Relaxed structures from a DFT study of these cases:
- HfCl4 adsorbed on a full inhibitor layer of acetic acid (bound by AcOH → C2H3O2* + ½ H2; 7.4 per nm²) on bare W(110)
- the reaction HfCl4 → HfCl3* + Cl* at a full inhibitor layer of acetic acid (bound by AcOH → C2H3O2* + ½ H2; 7.4 per nm²) on bare W(110)
- the reaction [C2H3O2]* + HfCl4 → Cl* + [C2H3O2]HfCl3* at a full inhibitor layer of acetic acid (bound by AcOH → C2H3O2* + ½ H2; 7.4 per nm²) on bare W(110)
- HfCl4 adsorbed on a full inhibitor layer of acetic acid (bound by AcOH → C2H3O2* + ½ H2; 7.4 per nm²), less one molecule per cell, on bare W(110)
- the reaction [C2H3O2]* + HfCl4 → Cl* + [C2H3O2]HfCl3* at a full inhibitor layer of acetic acid (bound by AcOH → C2H3O2* + ½ H2; 7.4 per nm²), less one molecule per cell, on bare W(110)
- the reaction HfCl4 → HfCl3* + Cl* at a full inhibitor layer of acetic acid (bound by AcOH → C2H3O2* + ½ H2; 7.4 per nm²), less one molecule per cell, on bare W(110)

They can include metastable forms and reference structures, such as a clean host or a free molecule. Learned potentials proposed many of the starting structures, and made any amorphous part.

A slab (C20Cl4H30HfO20W84), relaxed in r2SCAN+rVV10 with the first 42 atoms held:
159
Lattice="12.9382 0 0 -5.9863 11.47 0 0 0 30" pbc="T T F"
W 3.862 0.273 6
W 11.586 0.819 6
W 6.373 1.365 6
W 1.159 1.912 6
W 8.883 2.458 6
W 3.669 3.004 6
W -1.545 3.55 6
W 6.179 4.096 6
W 0.965 4.643 6
W 8.69 5.189 6
W 3.476 5.735 6
W -1.738 6.281 6
W 5.986 6.827 6
W 0.772 7.374 6
W 8.497 7.92 6
W 3.283 8.466 6
W -1.931 9.012 6
W 5.793 9.558 6
W 0.579 10.104 6
W -4.635 10.651 6
W 3.09 11.197 6
W 0 0 8.235
W 7.724 0.546 8.235
W 2.51 1.092 8.235
W 10.235 1.639 8.235
W 5.021 2.185 8.235
W -0.193 2.731 8.235
W 7.531 3.277 8.235
W 2.317 3.823 8.235
W 10.042 4.37 8.235
W 4.828 4.916 8.235
W -0.386 5.462 8.235
W 7.338 6.008 8.235
W 2.124 6.554 8.235
W -3.09 7.101 8.235
W 4.635 7.647 8.235
W -0.579 8.193 8.235
W 7.145 8.739 8.235
W 1.931 9.285 8.235
W -3.283 9.832 8.235
W 4.441 10.378 8.235
W -0.772 10.924 8.235
W 3.865 0.265 10.487
W 11.585 0.817 10.458
W 6.367 1.348 10.486
W 1.16 1.914 10.459
W 8.881 2.47 10.476
W 3.683 3 10.472
W -1.553 3.55 10.454
W 6.182 4.088 10.479
W 0.977 4.642 10.457
W 8.685 5.194 10.461
W 3.487 5.736 10.47
W -1.737 6.287 10.457
W 5.977 6.805 10.455
W 0.775 7.377 10.483
W 8.496 7.92 10.462
W 3.273 8.471 10.463
W -1.926 9.018 10.467
W 5.793 9.56 10.456
W 0.567 10.106 10.472
W -4.619 10.668 10.453
W 3.079 11.195 10.459
W 7.15 8.739 12.526
W 7.712 0.547 12.644
W 7.537 3.28 12.638
W -0.402 5.456 12.628
W 2.494 1.073 12.671
W 10.264 1.645 12.656
W 4.963 2.206 12.7
W -0.17 2.714 12.654
W 2.309 3.857 12.662
W 10.047 4.356 12.671
W 4.833 4.947 12.715
W 7.366 5.984 12.684
W 2.136 6.563 12.677
W -3.094 7.108 12.658
W 4.677 7.656 12.65
W -0.577 8.173 12.694
W 1.95 9.301 12.69
W -3.315 9.834 12.692
W 4.433 10.379 12.671
W -0.754 10.896 12.735
W 6.932 11.464 12.656
O 2.376 0.843 14.735
O 10.488 1.917 14.708
O 0.039 2.845 14.715
O 2.058 3.763 14.72
O 10.053 4.099 14.722
O -0.405 5.588 14.684
O -3.243 7 14.74
O 4.859 7.545 14.734
O 2.012 9.032 14.719
O 4.619 10.436 14.727
O 6.723 11.152 14.728
O 4.71 2.454 14.773
O 4.956 5.322 14.759
O 7.582 6.314 14.763
O 2.194 6.816 14.776
O -0.582 7.8 14.781
O -3.514 10.087 14.784
O -0.75 10.69 14.79
Cl 7.624 1.837 14.89
C 10.356 3.017 15.321
C 1.037 3.325 15.325
C 4.998 6.441 15.349
C -0.533 6.662 15.339
C 5.699 10.692 15.327
C 8.637 6.693 15.359
C 2.171 7.951 15.351
C -3.665 11.207 15.356
C -0.409 10.391 15.949
C 4.662 2.415 16.01
H 3.52 4.207 16.292
H -2.073 9.097 16.339
O 0.703 10.783 16.462
O 5.143 1.426 16.684
C 10.518 3.079 16.792
C 1.012 3.346 16.818
C -0.629 6.519 16.824
C 5.233 6.478 16.823
C 8.625 6.797 16.849
C 2.372 8.057 16.826
C 5.816 10.355 16.776
C -3.946 11.292 16.822
H 1.107 0.366 16.947
C 4.112 3.503 16.857
C -1.301 9.639 16.873
H 6.664 9.68 16.909
H 3.365 8.475 16.994
H -1.943 4.018 17.064
H -0.433 5.489 17.098
H 6.024 5.779 17.085
H 5.493 7.487 17.134
H 4.9 9.898 17.131
H 11.067 2.22 17.163
H 1.6 2.509 17.191
H -0.002 3.238 17.182
H 1.465 4.26 17.196
H -1.629 6.789 17.153
H 7.687 7.228 17.191
H -3.488 7.413 17.195
H 1.672 8.776 17.249
H 2.829 0.393 17.316
H 9.531 3.074 17.256
H 4.98 3.989 17.298
H 8.7 5.797 17.286
H 2.299 7.088 17.313
H 0.075 7.165 17.338
H -4.029 10.309 17.278
H 4.334 6.173 17.358
H 6.004 11.249 17.37
Hf 6.961 1.013 17.543
H -0.696 8.987 17.495
H -1.733 10.368 17.559
H 3.57 3.061 17.691
Cl 9.168 0.302 18.059
Cl 7.278 3.354 18.082
Cl 5.948 0.295 19.54

A slab (C20Cl4H30HfO20W84), relaxed in r2SCAN+rVV10 with the first 42 atoms held:
159
Lattice="12.9382 0 0 -5.9863 11.47 0 0 0 30" pbc="T T F"
W 3.862 0.273 6
W 11.586 0.819 6
W 6.373 1.365 6
W 1.159 1.912 6
W 8.883 2.458 6
W 3.669 3.004 6
W -1.545 3.55 6
W 6.179 4.096 6
W 0.965 4.643 6
W 8.69 5.189 6
W 3.476 5.735 6
W -1.738 6.281 6
W 5.986 6.827 6
W 0.772 7.374 6
W 8.497 7.92 6
W 3.283 8.466 6
W -1.931 9.012 6
W 5.793 9.558 6
W 0.579 10.104 6
W -4.635 10.651 6
W 3.09 11.197 6
W 0 0 8.235
W 7.724 0.546 8.235
W 2.51 1.092 8.235
W 10.235 1.639 8.235
W 5.021 2.185 8.235
W -0.193 2.731 8.235
W 7.531 3.277 8.235
W 2.317 3.823 8.235
W 10.042 4.37 8.235
W 4.828 4.916 8.235
W -0.386 5.462 8.235
W 7.338 6.008 8.235
W 2.124 6.554 8.235
W -3.09 7.101 8.235
W 4.635 7.647 8.235
W -0.579 8.193 8.235
W 7.145 8.739 8.235
W 1.931 9.285 8.235
W -3.283 9.832 8.235
W 4.441 10.378 8.235
W -0.772 10.924 8.235
W 3.863 0.275 10.47
W 11.587 0.812 10.466
W 6.374 1.37 10.489
W 1.159 1.916 10.467
W 8.883 2.461 10.465
W 3.675 3.01 10.478
W -1.558 3.553 10.461
W 6.167 4.093 10.49
W 0.969 4.639 10.471
W 8.673 5.194 10.464
W 3.47 5.711 10.465
W -1.733 6.283 10.462
W 5.969 6.808 10.458
W 0.773 7.364 10.477
W 8.497 7.924 10.46
W 3.286 8.458 10.461
W -1.928 9.012 10.451
W 5.809 9.576 10.455
W 0.583 10.106 10.459
W -4.617 10.669 10.452
W 3.095 11.197 10.455
W 4.649 7.654 12.546
W 7.142 8.757 12.541
W -0.202 2.722 12.641
W 1.963 9.273 12.644
W 7.735 0.533 12.685
W 2.534 1.071 12.673
W 10.204 1.644 12.67
W 5.023 2.196 12.713
W 7.519 3.304 12.68
W 2.313 3.833 12.707
W 10.033 4.372 12.669
W -0.397 5.468 12.673
W 7.325 6.029 12.687
W 2.138 6.542 12.682
W -3.096 7.111 12.652
W -0.582 8.182 12.678
W -3.295 9.83 12.682
W 4.455 10.368 12.697
W -0.747 10.894 12.653
W 6.941 11.465 12.681
W 4.814 4.951 12.767
O 2.545 0.818 14.744
O 10.225 1.896 14.729
O -0.077 2.796 14.705
O 7.36 3.149 14.728
O 2.005 3.558 14.742
O 10.03 4.115 14.727
O -0.42 5.692 14.743
O 7.506 6.55 14.714
O 2.288 6.896 14.745
O -3.271 7.058 14.714
O 2.002 9.093 14.709
O -0.548 10.914 14.711
O 7.499 0.286 14.764
O 5.298 2.31 14.787
O -0.628 7.909 14.751
O -3.264 10.07 14.753
O 4.647 10.509 14.766
O 6.733 11.29 14.76
O 5.047 5.19 14.927
C 10.141 3.008 15.334
C 0.969 3.133 15.332
C -0.612 6.792 15.348
C 8.542 6.989 15.298
C 2.244 8.022 15.332
C 0.516 11.215 15.332
C 6.365 2.69 15.364
C 5.676 10.93 15.37
C -3.304 11.185 15.352
H 2.711 5.224 16.02
C 4.833 5.258 16.164
H -4.103 8.561 16.645
C 3.486 4.95 16.72
C 8.424 7.551 16.669
C 6.51 2.572 16.838
C 0.949 3.013 16.821
C 10.159 3.028 16.821
C -0.855 6.737 16.82
C 2.577 8.091 16.781
C 0.555 10.871 16.785
C -3.192 11.209 16.842
H 3.456 3.87 16.865
H 3.583 7.695 16.926
H 0.341 9.805 16.876
C 5.682 10.947 16.86
O 5.757 5.528 17.021
H -1.768 6.162 16.989
H 7.384 7.569 16.98
H 7.268 1.818 17.05
H 0.056 2.482 17.135
H 2.562 9.116 17.132
H 12.186 0.363 17.225
H 3.335 0.632 17.157
H 10.242 2.024 17.23
H 1.836 2.488 17.17
H 6.89 3.509 17.234
H 9.249 3.503 17.182
H 10.989 3.648 17.165
H -0.976 7.734 17.237
H 6.223 10.068 17.226
H -2.686 10.316 17.2
H 4.667 10.904 17.248
H 1.523 11.097 17.223
H 5.575 2.312 17.325
H 0.955 4.005 17.278
H -0.043 6.21 17.323
H -4.192 11.248 17.282
H -0.227 11.406 17.323
H 9.005 6.969 17.383
H 1.901 7.478 17.378
H 3.345 5.419 17.69
Cl 5.354 7.955 18.787
Cl 8.297 5.042 19.032
Hf 6.046 5.699 19.149
Cl 4.673 3.823 19.539
Cl 6.152 6.168 21.457

A slab (C20Cl4H30HfO20W84), relaxed in r2SCAN+rVV10 with the first 42 atoms held:
159
Lattice="12.9382 0 0 -5.9863 11.47 0 0 0 30" pbc="T T F"
W 3.862 0.273 6
W 11.586 0.819 6
W 6.373 1.365 6
W 1.159 1.912 6
W 8.883 2.458 6
W 3.669 3.004 6
W -1.545 3.55 6
W 6.179 4.096 6
W 0.965 4.643 6
W 8.69 5.189 6
W 3.476 5.735 6
W -1.738 6.281 6
W 5.986 6.827 6
W 0.772 7.374 6
W 8.497 7.92 6
W 3.283 8.466 6
W -1.931 9.012 6
W 5.793 9.558 6
W 0.579 10.104 6
W -4.635 10.651 6
W 3.09 11.197 6
W 0 0 8.235
W 7.724 0.546 8.235
W 2.51 1.092 8.235
W 10.235 1.639 8.235
W 5.021 2.185 8.235
W -0.193 2.731 8.235
W 7.531 3.277 8.235
W 2.317 3.823 8.235
W 10.042 4.37 8.235
W 4.828 4.916 8.235
W -0.386 5.462 8.235
W 7.338 6.008 8.235
W 2.124 6.554 8.235
W -3.09 7.101 8.235
W 4.635 7.647 8.235
W -0.579 8.193 8.235
W 7.145 8.739 8.235
W 1.931 9.285 8.235
W -3.283 9.832 8.235
W 4.441 10.378 8.235
W -0.772 10.924 8.235
W 3.858 0.274 10.469
W 11.589 0.811 10.467
W 6.371 1.365 10.483
W 1.157 1.916 10.468
W 8.881 2.456 10.459
W 3.672 3.008 10.47
W -1.555 3.553 10.458
W 6.171 4.093 10.484
W 0.967 4.638 10.469
W 8.675 5.197 10.469
W 3.47 5.714 10.461
W -1.734 6.287 10.462
W 5.97 6.818 10.454
W 0.774 7.366 10.476
W 8.49 7.925 10.471
W 3.287 8.462 10.462
W -1.93 9.014 10.451
W 5.814 9.575 10.465
W 0.582 10.107 10.46
W -4.619 10.664 10.459
W 3.096 11.192 10.456
W 4.666 7.658 12.55
W 10.043 4.355 12.649
W 7.144 8.744 12.596
W 1.964 9.266 12.648
W 12.92 0.006 12.686
W 7.734 0.529 12.684
W 2.528 1.085 12.679
W 10.205 1.646 12.653
W 5.015 2.192 12.695
W -0.197 2.736 12.651
W 7.511 3.274 12.666
W 2.304 3.834 12.701
W 4.816 4.951 12.725
W -0.4 5.475 12.672
W 7.345 6.008 12.693
W 2.143 6.543 12.672
W -3.098 7.125 12.661
W -0.583 8.187 12.68
W -3.293 9.829 12.69
W 4.455 10.364 12.709
W -0.748 10.898 12.655
O 2.515 0.831 14.747
O 10.186 1.881 14.716
O -0.055 2.846 14.719
O 7.33 3.149 14.735
O 9.996 4.094 14.73
O -0.416 5.702 14.748
O 7.68 5.999 14.744
O -3.225 6.904 14.705
O -0.619 7.919 14.747
O 1.976 9.052 14.703
O -3.236 10.089 14.738
O -0.541 10.934 14.711
O 6.677 11.454 14.744
O 7.507 0.303 14.763
O 5.259 2.334 14.78
O 2.014 3.661 14.759
O 4.873 5.225 14.794
O 2.332 6.855 14.762
O 4.628 10.589 14.767
C 10.037 2.978 15.328
C 0.977 3.227 15.344
C 8.744 6.366 15.318
C 2.25 7.988 15.329
C 0.517 11.247 15.334
C 6.31 2.738 15.363
C -0.569 6.807 15.351
C 5.613 11.127 15.357
C -3.333 11.19 15.351
C 4.743 5.465 16.011
Cl 7.119 8.74 16.043
H 3.756 3.629 16.413
O 5.316 6.466 16.584
C 9.892 2.947 16.815
C 0.948 3.166 16.838
H 2.869 5.079 16.825
C 8.91 6.167 16.778
C -0.656 6.801 16.844
C 2.598 8.128 16.765
H 3.513 8.721 16.803
C 0.54 10.954 16.798
C -3.302 11.194 16.841
C 5.523 11.427 16.814
H 11.651 1.027 16.944
C 6.382 2.736 16.855
C 3.857 4.615 16.854
H 0.193 9.93 16.936
H 9.785 5.549 16.962
H 9.066 3.582 17.119
H 3.303 0.551 17.194
H 9.715 1.932 17.156
H 7.225 2.121 17.17
H 0.101 2.574 17.171
H 1.87 2.733 17.221
H 6.566 3.745 17.227
H 0.856 4.176 17.245
H 8.051 5.649 17.209
H -1.009 5.836 17.199
H -1.316 7.597 17.185
H -2.939 10.244 17.224
H 1.537 11.084 17.213
H 4.557 11.128 17.213
H -4.316 11.347 17.216
H 5.82 0.128 17.322
H 5.466 2.359 17.3
H 10.8 3.333 17.287
H 0.335 6.971 17.271
H 9.097 7.122 17.268
H 2.774 7.175 17.252
H 1.844 8.695 17.305
H 6.316 10.916 17.357
H 4.212 4.591 17.883
Hf 6.382 7.518 17.998
Cl 4.721 8.709 19.11
Cl 8.182 8.495 19.242
Cl 6.482 5.498 19.284

A slab (C20H30O20W84), relaxed in r2SCAN+rVV10 with the first 42 atoms held:
154
Lattice="12.9382 0 0 -5.9863 11.47 0 0 0 25" pbc="T T F"
W 3.862 0.273 6
W 11.586 0.819 6
W 6.373 1.365 6
W 1.159 1.912 6
W 8.883 2.458 6
W 3.669 3.004 6
W -1.545 3.55 6
W 6.179 4.096 6
W 0.965 4.643 6
W 8.69 5.189 6
W 3.476 5.735 6
W -1.738 6.281 6
W 5.986 6.827 6
W 0.772 7.374 6
W 8.497 7.92 6
W 3.283 8.466 6
W -1.931 9.012 6
W 5.793 9.558 6
W 0.579 10.104 6
W -4.635 10.651 6
W 3.09 11.197 6
W 0 0 8.235
W 7.724 0.546 8.235
W 2.51 1.092 8.235
W 10.235 1.639 8.235
W 5.021 2.185 8.235
W -0.193 2.731 8.235
W 7.531 3.277 8.235
W 2.317 3.823 8.235
W 10.042 4.37 8.235
W 4.828 4.916 8.235
W -0.386 5.462 8.235
W 7.338 6.008 8.235
W 2.124 6.554 8.235
W -3.09 7.101 8.235
W 4.635 7.647 8.235
W -0.579 8.193 8.235
W 7.145 8.739 8.235
W 1.931 9.285 8.235
W -3.283 9.832 8.235
W 4.441 10.378 8.235
W -0.772 10.924 8.235
W 3.858 0.273 10.468
W 11.592 0.816 10.469
W 6.376 1.365 10.485
W 1.156 1.918 10.473
W 8.888 2.456 10.467
W 3.67 3.005 10.459
W -1.552 3.548 10.467
W 6.18 4.088 10.467
W 0.966 4.639 10.468
W 8.684 5.189 10.462
W 3.477 5.734 10.467
W -1.736 6.283 10.462
W 5.974 6.811 10.451
W 0.771 7.37 10.479
W 8.496 7.923 10.456
W 3.278 8.465 10.464
W -1.928 9.014 10.452
W 5.798 9.561 10.464
W 0.578 10.108 10.465
W -4.62 10.671 10.454
W 3.093 11.193 10.459
W 7.154 8.749 12.536
W 12.93 0 12.68
W 7.736 0.533 12.686
W 2.528 1.078 12.679
W 10.219 1.647 12.678
W 5.012 2.199 12.686
W -0.18 2.725 12.679
W 7.511 3.294 12.673
W 2.317 3.836 12.687
W 10.036 4.361 12.671
W 4.811 4.936 12.68
W -0.415 5.468 12.667
W 7.346 6.012 12.656
W 2.116 6.549 12.672
W -3.108 7.114 12.653
W 4.675 7.652 12.663
W -0.591 8.19 12.679
W 1.958 9.267 12.667
W -3.293 9.83 12.684
W 4.449 10.368 12.684
W -0.755 10.901 12.662
O 7.3 3.225 14.744
O 4.889 5.225 14.749
O -0.474 5.683 14.742
O -3.297 7.022 14.73
O 1.971 9.026 14.741
O -0.554 10.963 14.726
O 7.498 0.334 14.774
O 2.516 0.818 14.757
O 10.238 1.901 14.754
O 5.235 2.382 14.771
O 0.044 2.851 14.762
O 2.107 3.704 14.752
O 9.99 4.119 14.754
O 7.53 6.321 14.761
O 2.138 6.802 14.765
O 4.792 7.457 14.766
O -0.661 7.905 14.763
O -3.292 10.063 14.762
O 4.627 10.5 14.755
O 6.727 11.253 14.778
C -0.653 6.781 15.344
C 8.569 6.754 15.34
C 2.098 7.927 15.349
C 0.497 11.307 15.343
C 6.254 2.853 15.354
C 10.101 3.009 15.351
C 1.087 3.263 15.353
C 4.888 6.337 15.353
C 5.661 10.892 15.363
C -3.358 11.178 15.356
C 6.261 2.974 16.845
C 10.085 3.006 16.847
C 1.108 3.236 16.849
C 5.017 6.305 16.843
C -0.875 6.718 16.824
C 8.512 7.026 16.814
C 2.217 7.98 16.841
C 0.496 11.094 16.824
C 5.645 10.884 16.86
C -3.328 11.178 16.852
H -1.695 6.025 17.02
H 0.128 10.087 17.021
H 6.638 3.958 17.12
H 5.975 5.854 17.096
H 7.57 7.521 17.053
H -3.591 7.656 17.109
H 3.062 8.622 17.096
H 12.1 0.32 17.244
H 3.009 0.669 17.225
H 9.79 2.027 17.221
H 0.691 2.295 17.209
H 11.094 3.23 17.206
H 2.125 3.364 17.213
H 9.409 3.776 17.216
H 0.484 4.05 17.227
H -1.113 7.702 17.222
H 6.223 10.027 17.22
H -2.69 10.37 17.209
H 4.624 10.802 17.225
H -4.341 11.006 17.225
H 1.491 11.227 17.243
H 5.782 0.316 17.295
H 6.953 2.241 17.264
H 5.265 2.823 17.255
H 4.234 5.675 17.266
H 0.016 6.326 17.319
H 2.36 6.987 17.257
H 4.965 7.306 17.263
H 1.323 8.43 17.269
H 8.549 6.087 17.374
